Relaxed structures: amorphous Ge21Si6Se52Te21

A learned potential made each cell by melting and quenching, and DFT then relaxed it at 0 K.

A cell of the glass, with its volume free (21 Ge, 52 Se, 6 Si and 21 Te atoms), relaxed in r2SCAN+rVV10:
100
Lattice="14.9427 0 0 0 14.9427 0 0 0 14.9427" pbc="T T T"
Te 10.058 2.556 0.177
Se 7.99 8.389 0.403
Se 9.793 0.051 0.489
Te 14.783 2.189 0.521
Se 12.017 8.802 0.658
Se 0.253 6.349 0.797
Se 3.725 8.521 0.842
Se 7.849 3.623 0.864
Se 9.855 11.821 1.295
Ge 7.923 10.422 1.624
Se 5.836 11.556 1.609
Ge 2.363 6.83 1.801
Te 0.056 10.408 1.816
Se 1.901 13.976 1.811
Ge 0.6 4.267 1.929
Te 3.193 4.414 2.25
Se 13.504 1.071 2.397
Ge 7.994 7.482 2.604
Si 8.142 4.502 2.977
Se 9.853 6.056 3.045
Se 6.297 5.898 3.065
Ge 1.334 12.15 3.234
Ge 0.502 0.147 3.4
Te 7.859 14.153 3.443
Se 14.093 4.482 3.817
Se 7.744 9.506 3.826
Ge 0.12 8.817 3.869
Se 13.078 7.5 4.004
Se 2.065 7.511 4.071
Te 11.485 9.469 4.135
Te 10.437 14.88 4.154
Se 3.276 11.308 4.343
Te 2.188 1.835 4.474
Se 8.067 3.056 4.662
Se 14.833 13.265 4.778
Ge 10.488 2.665 4.92
Ge 0.283 3.256 5.494
Se 0.023 10.065 5.896
Te 10.808 12.606 5.985
Te 7.209 13.244 5.985
Si 2.2 10.654 6.232
Se 13.525 1.77 6.261
Te 4.762 14.278 6.631
Te 5.101 2.059 6.834
Se 12.245 5.296 6.864
Te 11.12 9.617 6.865
Se 1.198 4.725 7.129
Se 8.527 9.384 7.107
Se 10.134 1.997 7.294
Se 3.564 9.178 7.328
Se 8.8 5.856 7.676
Se 1.915 12.219 7.868
Ge 10.472 4.152 8.116
Ge 14.417 0.824 8.231
Ge 14.201 5.605 8.169
Se 13.648 13.511 8.222
Se 1.81 1.075 8.412
Se 6.85 2.427 8.605
Se 14.585 7.943 8.7
Te 10.478 13.421 8.661
Si 3.148 10.695 9.004
Se 8.135 12.576 9.244
Te 8.379 9.998 9.513
Te 7.719 6.309 9.928
Se 11.3 7.606 9.935
Se 4.964 11.699 9.95
Se 3.915 4.333 10.214
Se 13.399 1.385 10.346
Se 10.683 3.748 10.42
Ge 5.47 2.576 10.537
Se 14.103 4.973 10.47
Si 13.457 7.157 10.524
Ge 13.721 13.937 10.583
Ge 1.989 0.625 10.764
Se 2.091 9.828 10.844
Ge 10.051 5.933 11.039
Te 4.493 0.243 11.165
Se 0.948 13.506 11.441
Te 8.467 0.784 11.54
Te 11.854 12.336 11.479
Ge 4.056 10.664 11.883
Se 0.955 2.371 12.057
Te 7.279 3.111 12.367
Ge 3.572 4.744 12.51
Se 2.317 6.752 12.519
Se 13.822 8.13 12.547
Se 5.637 9.013 12.512
Se 10.09 9.85 12.817
Se 7.499 12.248 13.218
Se 10.4 6.011 13.395
Ge 11.593 8.066 13.379
Se 2.645 2.866 13.632
Ge 4.226 7.521 13.704
Se 5.448 5.473 13.817
Te 3.404 12.323 13.751
Ge 8.05 14.549 13.791
Se 12.735 12.204 14.005
Si 5.759 12.749 14.601
Si 11.134 10.718 14.68
Se 5.989 0.061 14.91

A cell of the glass, with its volume free (21 Ge, 52 Se, 6 Si and 21 Te atoms), relaxed in r2SCAN+rVV10:
100
Lattice="14.8006 0 0 0 14.8006 0 0 0 14.8006" pbc="T T T"
Se 5.396 2.572 0.092
Se 7.338 5.315 0.342
Te 8.481 9.968 0.397
Se 3.275 9.282 0.53
Se 3.401 5.872 0.798
Te 7.087 14.555 0.798
Se 11.46 1.616 1.044
Te 0.573 1.901 1.017
Se 11.165 7.526 1.248
Ge 13.047 14.537 1.208
Te 4.022 11.605 1.34
Te 14.7 12.06 1.593
Ge 5.579 6.261 1.677
Ge 13.316 6.713 1.872
Se 6.128 8.537 2.118
Se 11.191 12.898 2.355
Te 8.744 2.613 3.046
Se 13.057 4.63 2.97
Se 8.23 14.66 3.024
Se 0.008 8.159 3.106
Ge 12.658 10.917 3.108
Te 3.751 0.346 3.229
Te 2.026 11.756 3.247
Se 9.235 5.358 3.257
Te 2.003 2.516 3.353
Se 5.379 5.649 3.958
Se 12.776 1.187 4.069
Si 6.201 7.776 4.256
Ge 11.244 5.384 4.399
Ge 11.807 13.834 4.486
Ge 10.613 2.027 4.806
Se 5.417 1.057 4.999
Si 14.305 7.354 5.172
Se 13.227 12.148 5.287
Se 5.063 9.44 5.372
Se 8.109 7.733 5.488
Te 11.816 7.668 5.477
Se 0.393 5.287 5.639
Te 9.9 14.689 6.098
Se 11.092 3.856 6.218
Se 2.301 14.121 6.509
Si 6.993 9.403 6.588
Se 8.02 11.425 6.577
Se 0.723 8.617 6.658
Se 3.867 6.64 6.817
Ge 3.952 0.976 6.877
Se 2.786 3.049 6.914
Se 6.7 3.968 7.075
Si 1.601 6.55 7.118
Ge 4.469 4.526 7.703
Te 13.545 0.615 8.052
Te 11.417 12.492 8.301
Se 14.538 2.945 8.42
Ge 0.987 14.203 8.512
Se 5.416 0.802 8.732
Se 6.867 8.907 8.823
Ge 8.48 10.674 8.808
Se 12.227 6.055 8.888
Te 10.955 9.876 8.972
Se 0.362 11.974 9.052
Se 3.078 9.169 9.197
Se 1.344 5.713 9.253
Se 4.336 12.394 9.346
Ge 6.998 4.062 9.445
Ge 12.915 3.982 9.816
Se 11.125 2.404 9.879
Se 4.816 4.726 10.057
Se 8.835 5.446 10.059
Ge 2.396 11.267 10.061
Si 4.062 14.477 10.197
Se 7.892 12.348 10.347
Se 1.954 0.489 10.388
Ge 1.556 7.793 10.377
Se 7.68 2.129 10.646
Se 14.219 8.781 10.646
Te 10.202 13.571 10.576
Ge 12.888 6.825 11.03
Si 9.461 3.488 11.054
Se 13.739 4.77 11.921
Te 12.58 0.661 12.085
Se 10.992 7.57 12.208
Se 5.692 9.894 12.176
Se 5.048 14.611 12.249
Se 2.618 7.29 12.432
Se 1.985 11.248 12.393
Se 2.674 3.295 12.589
Te 6.227 5.881 12.914
Ge 3.469 9.477 12.985
Se 9.964 3.672 13.257
Ge 3.807 1.428 13.55
Te 8.973 14.119 13.573
Ge 10.607 1.39 13.671
Se 13.224 13.594 13.74
Ge 4.306 4.443 13.903
Se 6.602 11.203 13.946
Ge 11.886 8.762 14.113
Te 10.788 11.122 14.108
Te 14.474 8.954 14.362
Se 14.62 6.434 14.708
Te 2.072 14.695 14.759

A cell of the glass, with its volume free (21 Ge, 52 Se, 6 Si and 21 Te atoms), relaxed in r2SCAN+rVV10:
100
Lattice="14.7548 0 0 0 14.7548 0 0 0 14.7548" pbc="T T T"
Se 0.449 10.803 0.087
Se 6.799 3.259 0.442
Te 6.629 7.195 0.541
Te 14.453 3.236 0.687
Te 7.563 11.523 0.99
Se 6.865 14.672 0.991
Si 4.62 2.971 1.102
Se 12.797 0.222 1.295
Ge 4.95 11.102 1.268
Se 3.402 12.951 1.295
Se 3.337 4.815 1.556
Te 10.284 5.268 1.639
Ge 7.665 5.11 1.728
Te 8.625 9.208 2.125
Ge 0.385 9.648 2.124
Se 1.991 7.913 2.463
Se 12.936 8.903 2.455
Se 10.854 0.407 2.689
Si 6.18 0.561 3.103
Se 4.351 1.918 3.12
Se 4.902 10.145 3.465
Se 14.132 5.468 3.559
Te 9.476 11.436 3.713
Se 1.215 11.156 3.787
Te 6.237 7.386 3.949
Si 2.756 9.471 3.932
Se 7.987 1.514 4.137
Se 7.159 4.958 4.059
Se 5.698 13.366 4.161
Se 14.075 1.963 4.268
Ge 13.078 7.442 4.308
Ge 12.23 0.52 4.616
Te 10.484 7.627 4.877
Te 10.509 4.206 5.041
Ge 13.093 3.974 5.093
Te 3.957 6.433 5.303
Se 13.109 13.16 5.384
Se 2.256 14.385 5.543
Te 11.102 10.236 5.654
Si 4.457 13.963 5.964
Se 3.164 8.718 6.052
Se 14.136 8.296 6.293
Ge 7.438 0.854 6.414
Se 11.162 1.161 6.63
Se 7.18 9.74 6.564
Se 5.169 1.141 6.931
Se 8.477 13.512 6.856
Ge 10.7 6.043 7.127
Se 4.565 12.051 7.164
Se 14.053 4.141 7.284
Se 8.249 6.241 7.393
Ge 12.653 14.242 7.46
Ge 6.898 11.854 7.609
Se 8.542 2.566 7.65
Ge 14.395 6.431 7.774
Ge 1.488 13.96 7.762
Se 0.856 11.685 8.025
Se 14.494 0.707 8.3
Ge 8.224 8.443 8.256
Se 1.913 6.649 8.508
Se 10.371 9.367 8.795
Se 5.597 4.885 9.025
Se 11.653 12.741 9.031
Ge 7.295 3.299 9.501
Se 2.961 14.243 9.612
Se 13.195 7.072 9.779
Se 7.557 12.08 9.876
Se 6.798 8.162 10.141
Ge 1.919 12.13 10.136
Se 12.07 1.753 10.308
Se 2.448 3.197 10.416
Te 3.468 10.082 10.385
Se 9.218 4.218 10.647
Ge 1.766 5.473 10.561
Ge 11.165 14.34 10.714
Si 4.63 3.746 10.752
Se 5.982 1.913 10.932
Se 8.903 0.336 10.959
Te 14.027 5.237 11.325
Te 10.527 8.589 11.285
Ge 7.137 10.192 11.287
Si 10.103 2.238 11.409
Te 13.481 10.605 11.419
Se 3.434 6.714 11.811
Se 0.299 12.606 11.774
Te 5.265 13.449 12.343
Ge 4.993 10.842 12.367
Se 9.115 10.267 12.618
Se 4.748 4.956 12.697
Se 11.742 13.471 12.85
Te 7.926 6.086 13.084
Te 14.666 8.874 13.222
Te 14.664 1.437 13.32
Se 10.543 2.548 13.651
Ge 12.198 0.832 13.824
Te 10.53 6.469 13.83
Se 3.701 1.68 14.177
Se 4.164 9.676 14.27
Te 1.473 5.1 14.543
Ge 4.728 14.344 14.702

A cell of the glass, with its volume free (21 Ge, 52 Se, 6 Si and 21 Te atoms), relaxed in r2SCAN+rVV10:
100
Lattice="14.7788 0 0 0 14.7788 0 0 0 14.7788" pbc="T T T"
Se 7.564 5.388 0.043
Se 2.15 4.8 0.225
Te 11.92 9.13 0.251
Se 1.884 11.441 0.773
Se 5.513 2.451 0.953
Se 5.439 13.214 1.121
Si 3.162 13.318 1.129
Se 0.354 1.635 1.161
Te 10.431 11.226 1.241
Ge 0.643 3.876 1.878
Ge 7.136 3.92 1.881
Se 13.266 4.925 1.929
Te 10.703 7.243 1.854
Te 7.389 9.187 1.912
Te 12.794 1.12 1.974
Se 0.703 7.971 1.953
Se 9.109 2.77 2.591
Se 4.431 6.4 2.803
Si 14.587 6.291 3.187
Se 3.457 10.092 3.203
Ge 5.308 8.56 3.333
Se 13.35 13.816 3.257
Se 2.754 13.982 3.28
Ge 5.16 13.828 3.405
Te 11.084 11.151 3.91
Te 6.333 5.21 3.99
Se 1.249 4.773 4.08
Te 5.5 1.457 4.33
Se 6.441 12.038 4.37
Ge 8.077 1.774 4.512
Se 13.187 7.624 4.535
Se 0.103 11.131 4.74
Te 8.942 9.699 4.801
Se 9.273 14.451 4.804
Ge 3.447 9.72 5.523
Ge 13.335 14.627 5.528
Se 12.312 1.927 5.678
Se 5.539 8.638 5.762
Ge 14.644 9.084 5.895
Ge 7.536 13.244 6.056
Se 1.922 7.993 6.205
Se 0.859 14.605 6.266
Se 8.698 2.934 6.44
Ge 1.08 12.274 6.61
Se 12.018 13.057 6.78
Ge 10.338 1.002 6.945
Ge 12.534 6.852 6.89
Se 3.363 11.67 6.892
Te 10.113 5.989 7.027
Se 13.965 5.016 7.417
Se 6.196 14.594 7.48
Te 2.734 2.759 7.645
Te 9.043 8.428 7.682
Te 6.11 5.772 7.794
Se 13.193 8.983 7.773
Se 8.574 11.971 7.779
Te 3.503 5.228 8.47
Se 0.164 11.644 8.709
Ge 13.139 13.205 8.887
Si 7.417 13.48 9.082
Se 11.217 3.014 9.318
Te 7.779 4.374 9.435
Si 12.866 4.632 9.386
Se 14.225 0.46 9.451
Te 3.736 1.306 9.814
Se 1.967 8.554 9.765
Se 8.759 0.364 9.931
Se 5.821 8.756 10.117
Ge 8.128 8.069 10.167
Se 11.932 6.531 10.291
Se 11.494 12.461 10.413
Si 12.811 1.869 10.524
Se 1.191 6.499 10.584
Se 5.958 12.545 10.564
Se 14.305 3.588 10.829
Se 8.264 6.001 11.37
Si 6.632 10.468 11.387
Ge 13.872 7.229 11.504
Se 8.846 9.953 11.522
Se 2.16 11.81 11.671
Ge 1.422 9.577 11.838
Se 13.82 9.572 11.802
Te 3.024 2.921 11.899
Ge 8.144 0.397 12.218
Se 5.119 4.299 12.217
Se 11.986 1.222 12.528
Ge 11.748 13.613 12.491
Se 5.801 0.407 12.609
Se 8.633 2.557 13.093
Se 5.498 10.729 13.35
Ge 6.267 2.605 13.466
Se 2.482 8.335 13.605
Ge 1.173 12.669 13.646
Te 9.381 13.294 13.555
Se 13.622 6.24 13.653
Se 2.516 14.589 14.096
Te 13.398 12.517 14.228
Te 6.057 8.43 14.355
Ge 0.948 6.827 14.638
Te 10.1 5.345 14.773

A cell of the glass, with its volume free (21 Ge, 52 Se, 6 Si and 21 Te atoms), relaxed in r2SCAN+rVV10:
100
Lattice="14.6814 0 0 0 14.6814 0 0 0 14.6814" pbc="T T T"
Te 6.646 10.517 0.107
Se 4.131 2.48 0.245
Se 2.613 5.984 1.174
Se 7.667 1.202 1.412
Se 11.884 13.055 1.496
Se 4.434 13.434 1.501
Ge 5.296 0.972 1.7
Te 10.214 5.407 1.873
Se 7.976 11.81 1.923
Se 11.456 2.043 1.961
Ge 3.319 3.864 1.97
Se 12.286 9.453 1.983
Se 0.673 11.771 2.079
Te 5.237 9.208 2.199
Se 13.557 6.034 2.325
Te 8.107 6.974 2.567
Si 13.133 11.476 2.596
Ge 1.08 5.499 2.966
Se 1.313 3.143 3.053
Ge 11.93 0.089 3.159
Ge 13.559 8.096 3.498
Ge 6.284 11.213 3.477
Se 1.151 8.859 3.649
Ge 10.71 3.554 3.662
Te 5.124 4.22 3.774
Se 9.378 8.755 3.922
Se 4.628 12.911 3.853
Se 14.093 0.41 4.073
Te 4.896 1.52 4.2
Se 10.129 14.019 4.506
Se 8.621 2.971 4.683
Se 12.78 11.425 4.845
Te 1.902 6.837 5.036
Se 12.411 3.81 5.312
Se 6.285 7.262 5.389
Ge 14.195 13.205 5.506
Si 9.227 1.047 5.725
Si 7.948 8.809 5.669
Se 7.002 10.908 5.74
Se 1.757 12.445 5.669
Te 12.746 7.941 5.983
Te 11.102 5.77 6.289
Se 7.332 14.607 6.304
Te 4.765 8.478 7.076
Se 9.732 12.038 7.242
Te 2.565 4.242 7.394
Se 10.578 1.289 7.532
Te 0.979 1.766 7.531
Te 1.445 10.793 7.576
Se 13.431 13.976 7.604
Se 8.855 8.193 7.72
Se 4.641 13.095 7.677
Ge 11.796 12.468 8.356
Ge 6.934 0.735 8.504
Te 4.682 2.217 8.458
Te 6.492 4.481 8.529
Ge 9.976 10.111 8.584
Se 12.413 10.163 8.628
Ge 6.237 11.398 8.739
Te 4.3 6.372 8.794
Se 0.744 5.3 8.902
Te 8.873 2.389 9.08
Ge 3.077 12.136 9.165
Ge 0.008 3.12 9.481
Se 12.339 3.164 9.92
Se 7.104 13.477 10.058
Se 12.858 7.05 10.289
Se 1.709 8.565 10.322
Se 1.755 13.807 10.296
Se 4.467 10.732 10.427
Te 11.521 13.756 10.581
Se 9.615 5.328 10.818
Se 9.085 10.396 10.8
Ge 9.202 12.765 11.028
Se 6.857 7.685 11.108
Ge 14.285 8.575 11.476
Se 13.24 10.735 11.52
Se 0.602 2.574 11.765
Se 3.478 5.349 12.029
Ge 11.465 6.208 12.008
Si 13.051 2.931 12.081
Si 8.431 6.56 12.334
Ge 2.399 7.486 12.342
Se 6.138 1.267 12.414
Ge 2.403 13.524 12.537
Ge 5.392 6.631 12.665
Se 9.722 2.355 13.148
Te 4.98 13.706 13.104
Te 11.952 1.035 13.381
Se 10.158 7.671 13.39
Se 2.303 11.282 13.403
Se 12.541 4.689 13.474
Se 0.378 7.67 13.553
Se 4.2 8.468 13.579
Te 8.876 12.982 13.604
Ge 8.035 0.79 13.801
Se 7.069 5.431 13.837
Se 13.244 10.993 13.87
Se 0.618 14.339 13.928
Si 0.467 12.106 14.484

A cell of the glass, with its volume free (21 Ge, 52 Se, 6 Si and 21 Te atoms), relaxed in r2SCAN+rVV10:
100
Lattice="14.9194 0 0 0 14.9194 0 0 0 14.9194" pbc="T T T"
Se 3.125 13.391 0.245
Se 4.133 10.184 0.617
Te 0.613 7.921 0.983
Se 6.97 3.34 1.082
Te 11.894 7.394 1.051
Te 9.17 7.244 1.157
Te 5.012 7.852 1.436
Si 5.071 13.798 1.398
Te 2.869 3.777 1.645
Se 12.763 1.756 1.785
Te 10.23 1.921 1.809
Se 12.244 11.541 2.042
Te 5.329 4.748 2.47
Se 4.912 0.749 2.71
Se 12.664 5.673 2.798
Te 8.359 9.31 2.787
Te 14.424 10.398 2.762
Se 5.58 12.187 2.92
Se 9.537 14.906 3.278
Te 1.479 7.473 3.534
Se 8.771 4.947 3.844
Ge 13.901 7.018 4.317
Ge 4.849 13.933 4.339
Se 13.044 9.245 4.583
Se 9.331 8.687 5.044
Se 2.58 13.764 4.971
Ge 10.856 0.384 5.249
Se 12.77 13.897 5.235
Se 11.684 2.624 5.485
Ge 8.337 6.585 5.568
Ge 9.654 3.797 5.754
Se 4.197 10.367 5.803
Te 5.77 6.097 5.987
Se 6.499 13.928 5.974
Se 7.892 2.315 6.311
Se 2.339 4.568 6.421
Se 13.534 5.862 6.402
Se 4.367 1.994 6.543
Se 1.279 8.238 6.666
Ge 2.899 12.189 6.687
Se 9.861 5.675 7.182
Se 0.661 11.661 7.213
Se 9.778 14.423 7.174
Ge 11.82 13.179 7.329
Ge 0.781 6.044 7.379
Ge 3.439 8.873 7.471
Ge 5.213 0.093 7.65
Te 11.239 10.655 7.75
Te 8.516 10.79 7.867
Ge 2.741 2.858 8.075
Se 5.042 7.258 8.133
Te 0.737 1.292 8.505
Ge 7.938 2.291 8.664
Te 3.887 13.198 8.85
Se 13.266 13.89 9.016
Se 6.691 0.456 9.43
Si 0.999 10.964 9.376
Se 12.678 3.528 9.574
Se 7.305 4.38 9.638
Se 3.052 9.923 9.569
Se 11.839 7.19 9.663
Se 0.795 6.005 9.753
Se 9.899 1.884 9.933
Se 14.135 9.678 9.893
Se 3.964 3.537 9.964
Se 8.191 7.58 10.234
Ge 13.433 5.598 10.361
Te 7.993 11.697 10.379
Se 0.983 12.476 11.077
Te 11.844 13.144 11.174
Te 0.753 1.437 11.313
Ge 8.833 3.585 11.257
Si 10.173 7.083 11.254
Ge 13.777 11.418 11.531
Ge 13.474 2.881 11.735
Ge 2.304 3.748 11.721
Ge 8.353 9.492 11.681
Se 4.231 0.234 11.932
Se 4.594 11.707 12.073
Se 3.703 8.269 12.444
Se 10.075 5.165 12.531
Se 13.814 5.082 12.649
Se 10.519 8.937 12.553
Se 7.771 2.078 12.79
Se 5.775 5.475 12.828
Se 11.905 1.623 12.997
Si 4.96 9.923 13.45
Si 4.634 13.501 13.462
Se 7.158 9.418 13.748
Se 13.832 10.372 13.67
Te 3.756 1.984 13.756
Ge 6.062 3.342 13.813
Te 10.327 12.525 13.779
Ge 4.215 6.701 14.152
Se 0.433 2.236 14.36
Se 14.31 13.864 14.485
Si 13.46 1.063 14.623
Te 1.87 5.51 14.604
Se 6.573 13.914 14.61
Ge 12.625 12.172 14.705
